Relaxed structures: SrIr2Si2

In SrIr2Si2, a fraction x of the Sr atoms was replaced by La. Every composition used one cell of 15 atoms with 3 of these sites, and the atoms and the lattice relaxed.

SrIr2Si2 (Fmmm), relaxed in r2SCAN (VASP):
{"group": "Fmmm", "cell": {"a": 5.846, "b": 5.847, "c": 10.466}, "sites": [["Ir", "8f", 0.25, 0.25, 0.25], ["Si", "8i", 0, 0, 0.3666], ["Sr", "4a", 0, 0, 0]]}

SrIr2Si2 (started in Fmmm), relaxed in PBEsol (VASP) (doubtful: it relaxed to a cell whose proportions differ from the given one's by over 8%):
{"group": "I4/mmm", "cell": {"a": 4.111, "c": 10.321}, "sites": [["Ir", "4d", 0, 0.5, 0.25], ["Si", "4e", 0, 0, 0.3697], ["Sr", "2a", 0, 0, 0]]}

Sr2LaIr6Si6 (Fmmm), relaxed in PBEsol (VASP) (doubtful: it relaxed to a cell whose proportions differ from the given one's by over 8%):
{"group": "Fmmm", "cell": {"a": 5.808, "b": 10.272, "c": 17.432}, "sites": [["Ir", "8f", 0.25, 0.25, 0.25], ["Ir", "16j", 0.25, 0.25, 0.083], ["La", "4a", 0, 0, 0], ["Si", "8h", 0, 0.1277, 0.5], ["Si", "16m", 0, 0.129, 0.1663], ["Sr", "8i", 0, 0, 0.3333]]}

SrLa2Ir6Si6 (Fmmm), relaxed in PBEsol (VASP) (doubtful: it relaxed to a cell whose proportions differ from the given one's by over 8%):
{"group": "Fmmm", "cell": {"a": 5.807, "b": 10.249, "c": 17.418}, "sites": [["Ir", "8f", 0.25, 0.25, 0.25], ["Ir", "16j", 0.25, 0.25, 0.0837], ["La", "8i", 0, 0, 0.3329], ["Si", "8h", 0, 0.1281, 0.5], ["Si", "16m", 0, 0.1272, 0.1666], ["Sr", "4a", 0, 0, 0]]}

LaIr2Si2 (Fmmm), relaxed in r2SCAN (VASP):
{"group": "Fmmm", "cell": {"a": 5.843, "b": 5.845, "c": 10.341}, "sites": [["Ir", "8f", 0.25, 0.25, 0.25], ["La", "4a", 0, 0, 0], ["Si", "8i", 0, 0, 0.371]]}

LaIr2Si2 (Fmmm), relaxed in PBEsol (VASP) (doubtful: it relaxed to a cell whose proportions differ from the given one's by over 8%):
{"group": "Fmmm", "cell": {"a": 5.803, "b": 5.805, "c": 10.238}, "sites": [["Ir", "8f", 0.25, 0.25, 0.25], ["La", "4a", 0, 0, 0], ["Si", "8i", 0, 0, 0.3735]]}
